Relaxed crystal structures

GeF2 (P212121), no spin, relaxed in r2SCAN:
{"group": "P2_12_12_1", "cell": {"a": 4.684, "b": 5.098, "c": 8.198}, "sites": [["Ge", "4a", 0.2683, 0.0085, 0.1272], ["F", "4a", 0.5395, 0.0997, 0.9775], ["F", "4a", 0.4147, 0.2513, 0.2795]]}

Ge16O (C2), no spin, relaxed in r2SCAN:
{"group": "C2", "cell": {"a": 13.944, "b": 8.022, "c": 8.187, "beta": 124.48}, "sites": [["Ge", "4c", 0.061, 0, 0.6856], ["Ge", "4c", 0.0623, 0.4998, 0.6817], ["Ge", "4c", 0.0625, 0.0048, 0.1862], ["Ge", "4c", 0.08, 0.481, 0.2378], ["Ge", "4c", 0.1775, 0.7445, 0.2812], ["Ge", "4c", 0.1875, 0.2487, 0.8244], ["Ge", "4c", 0.1869, 0.7505, 0.8028], ["Ge", "4c", 0.2048, 0.2377, 0.3548], ["O", "2a", 0, 0.3861, 0]]}

NiGe2 (Cmce), relaxed in revTPSS:
{"group": "Cmce", "cell": {"a": 10.715, "b": 5.713, "c": 5.707}, "sites": [["Ni", "8d", 0.1154, 0, 0], ["Ge", "8e", 0.25, 0.2512, 0.25], ["Ge", "8f", 0, 0.1547, 0.3437]]}

Ni8Ge16B (P1), no spin, relaxed in r2SCAN:
{"group": "P1", "cell": {"a": 11.079, "b": 5.846, "c": 5.75, "alpha": 90.61, "beta": 91.09, "gamma": 95.09}, "sites": [["Ni", "1a", 0.1156, 0, 0], ["Ni", "1a", 0.8779, 0.0633, 0.0286], ["Ni", "1a", 0.0812, 0.5733, 0.504], ["Ni", "1a", 0.8514, 0.6216, 0.4999], ["Ni", "1a", 0.6021, 0.5435, -0.0141], ["Ni", "1a", 0.3734, 0.5357, -0.025], ["Ni", "1a", 0.6034, 0.0587, 0.4916], ["Ni", "1a", 0.3784, 0.0378, 0.4879], ["Ge", "1a", 0.2664, 0.2453, 0.2127], ["Ge", "1a", 0.2394, 0.7498, 0.2502], ["Ge", "1a", 0.7277, 0.3354, 0.7314], ["Ge", "1a", 0.733, 0.8438, 0.7577], ["Ge", "1a", 0.7287, 0.8188, 0.2447], ["Ge", "1a", 0.7457, 0.3159, 0.2438], ["Ge", "1a", 0.2432, 0.7676, 0.747], ["Ge", "1a", 0.2563, 0.2393, 0.7447], ["Ge", "1a", 0.0297, 0.2286, 0.2935], ["Ge", "1a", 0.9498, 0.4243, 0.8297], ["Ge", "1a", -0.0212, 0.7039, 0.1637], ["Ge", "1a", -0.0108, 0.9003, 0.6726], ["Ge", "1a", 0.4886, 0.7022, 0.3233], ["Ge", "1a", 0.4906, 0.8839, 0.8269], ["Ge", "1a", 0.5025, 0.1918, 0.1417], ["Ge", "1a", 0.4894, 0.3967, 0.6335], ["B", "1a", 0.0748, 0.2378, 0.6612]]}
